Relaxed point defects in ZrPtGe (Pnma)

Each is one defect in a periodic cell, named by the atoms that it adds and removes. Nearby atoms may have rearranged, and its site needn't be the most stable one. Unless it was free, the lattice is the bulk crystal's, which may come from another functional.

One interstitial O atom (Ge8OPt8Zr8), relaxed in r2SCAN with the lattice free:
25
Lattice="13.6289 0 -0.0245 20.4434 3.9824 -0.0368 20.4276 0.0001 7.6946" pbc="T T T"
Pt 22.702 2.999 0.513
O 27.025 2.999 0.544
Pt 29.843 2.999 0.504
Ge 18.759 2.999 0.919
Ge 25.176 2.999 1.05
Zr 20.638 0.953 1.372
Zr 13.824 1.062 1.384
Zr 24.022 0.945 2.487
Zr 17.207 1.069 2.499
Ge 35.756 2.999 2.923
Ge 28.924 2.999 2.956
Pt 33.086 2.999 3.296
Pt 26.202 2.999 3.431
Pt 21.4 1.012 4.326
Pt 28.214 1.003 4.314
Ge 18.756 1.028 4.82
Ge 25.57 0.987 4.808
Zr 30.474 2.999 5.28
Zr 37.287 2.999 5.257
Zr 33.934 2.999 6.219
Zr 40.703 2.999 6.266
Ge 29.022 0.999 6.747
Ge 35.836 1.015 6.735
Pt 24.847 1.002 7.241
Pt 31.662 1.013 7.228
